Relaxed structures from a DFT study of the reaction Si-C + NH3 → Si-NH2 + H-C of one molecule with one Si-C bond in amorphous silicon oxycarbide with 9% C and no H (modelled as Si42C10O64)

They can include metastable forms, forms that only their symmetry keeps from distorting, and reference structures, such as a clean host or a free molecule. Many lattices were held, and may come from another functional. Learned potentials proposed many of the starting structures, and made any amorphous part.

A cell of the film with the gas or its products, at a minimum along the reaction's path (10 C, 3 H, 1 N, 64 O and 42 Si atoms), relaxed in r2SCAN+rVV10:
120
Lattice="12.1767 0.158 0.2167 0.1586 11.6059 -0.4266 0.2166 -0.4225 12.1184" pbc="T T T"
Si 0.743 10.419 -0.247
O 9.077 1.733 0.108
H 6.827 7.105 0.07
Si 2.367 4.04 0.151
Si 4.447 6.054 0.272
O 6.944 9.89 0.308
C 4.823 7.905 0.513
C 3.709 2.781 0.56
H 8.075 7.99 0.653
Si 3.068 8.609 0.653
Si 11.943 4.825 0.866
N 7.301 7.378 0.92
O 3.418 0.145 0.992
Si 5.446 3.269 0.951
O 6.434 1.94 1.138
C 11.366 3.056 1.149
O 10.784 5.91 1.111
C 1.676 7.44 1.121
Si 9.432 2.865 1.253
H 7.763 6.555 1.273
O 0.56 10.132 1.335
C 8.32 4.587 1.386
C 1.29 4.52 1.714
Si 7.657 10.026 1.748
Si 3.108 1.531 1.781
O 3.806 5.724 1.8
O 9.203 9.513 1.809
O 3.123 9.663 1.885
Si 0.588 8.659 2.003
O 7.823 11.558 2.023
Si 9.611 5.598 2.123
O 1.533 1.721 2.167
O 11.299 8.18 2.195
Si 2.247 6.049 2.281
Si 5.914 7.796 2.288
Si 0.497 2.957 2.425
Si 7.292 1.487 2.483
O 5.704 3.894 2.456
O 8.737 2.23 2.602
O 9.051 6.997 2.669
Si 6.962 4.84 2.808
Si 9.839 8.411 2.779
O 6.929 9.023 2.773
O 6.312 6.319 2.895
O 5.21 10.932 2.93
O 3.869 1.604 3.212
Si 4.094 9.756 3.16
O 4.695 8.272 3.342
O 10.224 4.781 3.377
O 0.975 8.847 3.562
O 6.41 1.606 3.85
O 2.116 6.532 3.856
Si 5.021 0.811 4.036
O 12.202 3.077 4.212
O 7.725 4.532 4.22
O 9.884 8.592 4.38
O 3.194 10.285 4.372
Si 1.182 7.658 4.637
Si 9.273 4.634 4.701
O 11.947 7.042 5.095
O 9.81 3.273 5.396
Si 10.398 7.424 5.396
O 9.529 6.036 5.497
Si 3.447 11.376 5.536
O 4.651 0.588 5.611
Si 11.408 2.994 5.642
O 2.106 0.868 5.961
O 1.665 8.4 6.011
O 11.733 1.594 6.404
O 11.767 4.159 6.73
O 10.311 8.161 6.805
O 3.31 10.436 6.864
Si 0.854 0.859 6.993
O 0.776 10.883 6.966
Si 1.871 9.651 7.06
O 1.316 1.822 8.224
Si 11.079 4.49 8.178
O 9.571 3.852 8.346
O 11.085 6.096 8.323
Si 10.337 7.519 8.259
O 1.824 9.029 8.541
O 8.801 7.28 8.73
O 2.354 4.332 8.813
Si 1.318 3.112 9.246
O 7.037 3.273 9.157
O 4.959 4.91 9.175
O 3.353 6.964 9.226
O 11.042 8.653 9.157
O 11.983 3.853 9.344
Si 8.634 3.024 9.385
O 9.035 1.45 9.492
Si 3.428 5.34 9.548
Si 2.293 8.115 9.771
O 4.614 2.453 9.957
Si 5.686 3.694 9.983
O 9.842 10.81 10.247
Si 8.345 7.335 10.261
O 1.133 7.141 10.387
O 6.837 7.889 10.376
Si 10.512 9.359 10.507
O 3.497 0.161 10.553
O 11.383 1.303 10.687
Si 9.831 0.81 10.767
Si 3.514 1.735 10.93
C 1.773 2.465 10.944
O 8.88 3.503 10.916
O 8.381 5.866 10.921
O 5.198 9.859 10.879
O 9.384 8.312 11.077
Si 3.801 10.587 11.226
C 2.593 9.21 11.279
O 0.493 4.948 11.389
C 3.169 5.197 11.372
O 11.788 9.547 11.444
Si 0.311 1.464 11.639
Si 1.567 6.162 11.612
Si 6.039 8.673 11.557
C 6.074 4.237 11.786
Si 7.957 4.522 11.783
O 0.852 -0.013 12.07

A cell of the film with the gas or its products, at a minimum along the reaction's path (10 C, 3 H, 1 N, 64 O and 42 Si atoms), relaxed in r2SCAN+rVV10:
120
Lattice="12.1767 0.158 0.2167 0.1586 11.6059 -0.4266 0.2166 -0.4225 12.1184" pbc="T T T"
Si 0.657 10.429 -0.228
O 6.943 9.712 0.145
Si 2.389 3.986 0.21
H 9.382 7.63 0.188
Si 4.412 6.011 0.294
N 10.038 6.866 0.289
H 10.936 7.303 0.468
C 4.805 7.855 0.493
C 3.707 2.715 0.566
Si 3.015 8.589 0.683
Si 5.427 3.244 0.936
O 3.375 0.095 1.011
O 6.399 1.917 1.088
Si 12.06 4.784 1.169
C 1.626 7.426 1.204
Si 9.411 2.974 1.334
C 11.38 3.051 1.26
C 8.363 4.635 1.34
O 0.528 10.136 1.354
Si 7.592 9.919 1.587
Si 3.104 1.478 1.806
C 1.465 4.384 1.817
O 7.622 11.47 1.835
O 3.809 5.793 1.871
O 9.137 9.542 1.856
O 3.112 9.633 1.923
Si 9.678 5.744 2.025
O 11.316 5.865 2.06
Si 0.549 8.685 2.076
O 1.533 1.615 2.246
Si 5.659 7.746 2.265
O 11.22 8.334 2.306
Si 7.24 1.42 2.42
O 5.74 3.887 2.417
Si 2.227 6.015 2.368
Si 0.531 2.868 2.519
O 6.368 6.333 2.503
O 6.82 8.851 2.506
O 8.682 2.149 2.561
Si 7.014 4.852 2.712
O 8.993 7.036 2.709
Si 9.737 8.457 2.872
O 5.202 10.837 3.045
O 3.889 1.534 3.221
Si 4.022 9.733 3.239
O 9.901 4.605 3.29
O 4.591 8.216 3.422
O 0.964 8.863 3.626
O 6.418 1.514 3.834
O 1.994 6.507 3.936
Si 5.022 0.751 4.077
O 7.539 4.6 4.242
O 12.158 3.052 4.267
O 3.124 10.289 4.432
O 9.742 8.631 4.475
Si 9.121 4.599 4.672
Si 1.092 7.672 4.715
O 11.821 7.166 5.244
O 9.718 3.276 5.432
O 9.46 5.994 5.452
Si 10.231 7.427 5.472
O 4.605 0.581 5.65
Si 3.39 11.39 5.592
Si 11.315 3.002 5.671
O 2.047 0.881 6.015
O 1.627 8.411 6.073
O 11.654 1.605 6.451
O 11.75 4.174 6.722
O 9.925 8.055 6.912
O 3.246 10.45 6.925
Si 0.779 0.874 7.034
O 0.712 10.895 7.014
Si 1.806 9.662 7.122
Si 11.083 4.565 8.155
O 1.234 1.833 8.272
O 9.533 4.037 8.258
O 11.197 6.174 8.297
Si 10.24 7.467 8.36
O 1.721 9.022 8.601
O 2.274 4.337 8.858
O 6.972 3.362 9.133
O 8.864 6.942 9.064
O 10.908 8.723 9.13
O 4.868 4.925 9.213
Si 1.24 3.118 9.296
O 3.245 6.954 9.285
Si 8.587 3.31 9.36
O 11.919 3.905 9.37
O 9.055 1.764 9.531
Si 3.341 5.333 9.603
Si 2.177 8.09 9.827
O 4.578 2.442 9.959
Si 5.625 3.71 9.992
O 6.661 8.011 10.108
O 9.843 11.028 10.168
Si 8.153 7.479 10.398
Si 10.414 9.537 10.438
O 1.037 7.094 10.477
O 3.411 0.143 10.563
Si 9.83 1.03 10.749
O 11.403 1.427 10.715
O 8.799 4.105 10.756
Si 3.482 1.717 10.933
O 5.093 9.835 10.903
C 1.748 2.482 10.987
O 9.199 8.6 10.988
Si 3.71 10.567 11.238
C 2.503 9.187 11.316
C 3.097 5.173 11.434
O 11.679 9.612 11.431
H 10.331 5.949 11.518
O 7.871 6.355 11.544
Si 5.947 8.597 11.455
O 0.334 4.974 11.643
Si 0.298 1.505 11.709
Si 1.502 6.129 11.713
C 5.984 4.232 11.8
Si 7.8 4.745 11.888
O 0.799 -0.005 12.093
O 9.261 1.591 12.156

A cell of the film with the gas or its products, at a minimum along the reaction's path (10 C, 3 H, 1 N, 64 O and 42 Si atoms), relaxed in r2SCAN+rVV10:
120
Lattice="12.1767 0.158 0.2167 0.1586 11.6059 -0.4266 0.2166 -0.4225 12.1184" pbc="T T T"
Si 0.835 10.499 -0.343
Si 4.406 5.998 -0.002
C 4.665 7.82 0.016
Si 2.365 4.026 0.061
Si 3.017 8.572 0.427
C 3.752 2.832 0.556
O 6.924 9.151 0.678
Si 11.926 4.849 0.774
O 3.348 0.14 1.04
Si 5.474 3.42 1.005
O 10.793 5.95 1.034
C 1.636 7.438 0.963
O 6.457 2.103 1.143
C 11.403 3.075 1.098
H 6.874 6.976 1.137
H 4.999 7.9 1.054
Si 9.445 2.905 1.204
O 0.653 10.111 1.222
C 8.352 4.526 1.38
C 1.308 4.556 1.584
O 3.822 5.831 1.615
O 7.547 11.436 1.55
Si 3.163 1.57 1.779
H 5.455 6.32 1.85
O 3.334 9.417 1.776
Si 0.571 8.64 1.887
Si 7.654 9.888 1.913
Si 9.569 5.651 2.004
N 6.431 6.614 1.98
Si 2.243 6.078 2.123
O 11.268 8.209 2.11
O 9.254 9.713 2.074
O 1.613 1.793 2.202
Si 7.354 1.393 2.321
Si 0.548 3.017 2.35
O 8.859 1.987 2.439
O 8.952 7.091 2.4
O 5.698 4.135 2.493
Si 9.84 8.401 2.782
O 5.325 10.815 2.836
Si 6.973 5.056 2.996
Si 4.168 9.697 3.1
O 4.016 1.559 3.164
O 7.21 8.992 3.248
O 10.258 4.919 3.297
Si 6.303 7.65 3.416
O 0.959 8.798 3.454
O 4.808 8.28 3.596
O 2.109 6.523 3.711
O 6.579 1.442 3.758
Si 5.16 0.714 3.94
O 0.148 3.038 3.929
O 7.855 4.238 4.138
O 3.188 10.365 4.175
O 6.594 6.302 4.255
O 9.903 8.376 4.389
Si 1.189 7.626 4.548
Si 9.36 4.523 4.613
O 11.99 7.034 5.194
O 9.961 3.17 5.26
Si 3.548 11.355 5.415
O 4.804 0.472 5.512
O 9.585 5.859 5.52
Si 10.398 7.271 5.467
Si 11.547 3.002 5.561
O 2.279 0.908 5.918
O 1.781 8.377 5.869
O 11.896 1.591 6.282
O 11.868 4.164 6.655
O 3.428 10.361 6.702
O 0.896 10.859 6.798
Si 0.985 0.846 6.895
O 10.088 7.955 6.882
Si 1.971 9.619 6.916
Si 11.186 4.522 8.095
O 1.397 1.75 8.177
O 9.625 4.03 8.21
O 11.333 6.123 8.287
Si 10.381 7.423 8.365
O 1.88 9.028 8.406
O 2.368 4.287 8.665
O 7.07 3.361 9.068
O 4.965 4.915 9.114
O 3.341 6.939 9.117
O 11.011 8.717 9.093
Si 1.366 3.059 9.164
O 12.018 3.766 9.248
O 9.046 6.951 9.166
Si 8.682 3.284 9.305
O 9.151 1.73 9.414
Si 3.411 5.307 9.417
Si 2.32 8.129 9.654
O 4.68 2.465 9.918
Si 5.731 3.72 9.927
O 9.869 10.971 10.082
O 1.135 7.192 10.286
O 7.02 8.163 10.267
Si 10.559 9.538 10.41
O 3.671 0.168 10.579
Si 9.889 0.97 10.639
O 11.476 1.317 10.636
Si 8.46 7.48 10.57
O 8.874 4.008 10.742
Si 3.609 1.749 10.916
C 1.839 2.443 10.87
C 2.66 9.269 11.146
C 3.101 5.142 11.221
O 9.492 8.58 11.18
O 5.422 10.017 11.201
O 0.438 4.94 11.257
O 11.887 9.749 11.264
Si 3.921 10.617 11.276
Si 1.522 6.14 11.466
Si 6.117 8.606 11.529
Si 0.372 1.498 11.6
O 8.187 6.302 11.649
C 6.064 4.289 11.731
Si 7.928 4.689 11.889
O 9.278 1.55 12.022
O 0.962 0.07 12.096

A cell of the film after the reaction (10 C, 3 H, 1 N, 64 O and 42 Si atoms), relaxed in r2SCAN+rVV10:
120
Lattice="12.1767 0.158 0.2167 0.1586 11.6059 -0.4266 0.2166 -0.4225 12.1184" pbc="T T T"
Si 0.889 10.513 -0.342
Si 2.371 4.022 0.045
Si 4.441 5.988 -0.025
Si 3.096 8.528 0.357
C 3.758 2.828 0.553
Si 11.94 4.863 0.773
O 6.876 9.139 0.804
C 1.674 7.45 0.94
Si 5.48 3.425 1
O 10.817 5.972 1.041
O 3.308 0.124 1.065
C 11.412 3.094 1.101
H 6.838 7.087 1.145
O 6.469 2.117 1.155
Si 9.451 2.932 1.21
O 0.758 10.132 1.23
C 8.353 4.566 1.374
C 1.331 4.566 1.574
O 3.855 5.898 1.586
O 7.567 11.459 1.562
O 3.602 9.275 1.698
Si 3.163 1.571 1.783
H 5.397 6.489 1.839
Si 0.61 8.652 1.861
Si 9.577 5.686 1.997
N 6.395 6.695 1.973
Si 7.655 9.922 1.988
Si 2.269 6.093 2.1
O 11.287 8.274 2.051
O 9.261 9.758 2.103
O 1.621 1.812 2.224
Si 7.368 1.416 2.336
O 8.87 2.02 2.45
Si 0.558 3.038 2.356
O 8.972 7.135 2.373
O 5.692 4.165 2.474
Si 9.872 8.435 2.765
O 5.392 10.82 2.852
Si 6.972 5.085 2.967
Si 4.25 9.677 3.092
O 4.039 1.558 3.151
O 10.253 4.947 3.292
O 7.26 9.016 3.33
Si 6.34 7.677 3.448
O 0.98 8.779 3.434
O 2.138 6.517 3.691
O 4.865 8.312 3.733
O 6.595 1.463 3.775
Si 5.179 0.725 3.943
O 0.146 3.067 3.932
O 7.851 4.234 4.102
O 3.189 10.386 4.068
O 6.656 6.307 4.239
O 9.96 8.38 4.371
Si 1.2 7.605 4.526
Si 9.344 4.538 4.598
O 12.008 6.995 5.162
O 9.952 3.191 5.251
Si 3.513 11.349 5.346
O 4.776 0.478 5.501
O 9.572 5.875 5.51
Si 10.423 7.265 5.451
Si 11.535 3.023 5.558
O 2.234 0.89 5.861
O 1.765 8.361 5.853
O 11.87 1.605 6.275
O 3.4 10.348 6.627
O 11.861 4.178 6.659
O 0.869 10.85 6.77
Si 0.961 0.838 6.867
O 10.145 7.957 6.872
Si 1.949 9.614 6.884
Si 11.187 4.524 8.105
O 1.393 1.727 8.155
O 9.627 4.027 8.216
O 11.333 6.122 8.318
Si 10.401 7.442 8.368
O 1.875 9.04 8.383
O 2.371 4.252 8.642
O 3.288 6.909 9.049
Si 1.366 3.032 9.15
O 7.076 3.358 9.062
O 4.963 4.915 9.104
O 11.032 8.737 9.1
O 12.021 3.751 9.245
O 9.05 7.003 9.161
Si 8.685 3.281 9.311
O 9.152 1.725 9.432
Si 3.398 5.281 9.394
Si 2.309 8.13 9.624
O 4.682 2.465 9.909
Si 5.735 3.718 9.917
O 9.884 10.966 10.127
O 1.137 7.2 10.284
O 7.112 8.304 10.336
Si 10.601 9.54 10.438
O 3.707 0.163 10.595
O 11.479 1.317 10.648
H 4.658 7.309 10.631
Si 8.501 7.517 10.588
Si 9.892 0.969 10.66
O 8.876 4.019 10.742
Si 3.62 1.744 10.914
C 1.846 2.432 10.858
C 2.691 9.271 11.122
C 3.112 5.128 11.208
O 9.578 8.554 11.231
O 0.446 4.946 11.251
O 11.936 9.758 11.279
O 5.457 10.052 11.3
Si 3.945 10.618 11.3
Si 1.538 6.14 11.454
Si 0.379 1.505 11.605
O 8.171 6.321 11.627
Si 6.161 8.637 11.604
C 6.074 4.277 11.72
C 4.856 7.352 11.716
Si 7.926 4.71 11.881
O 9.283 1.57 12.035
O 0.98 0.086 12.107
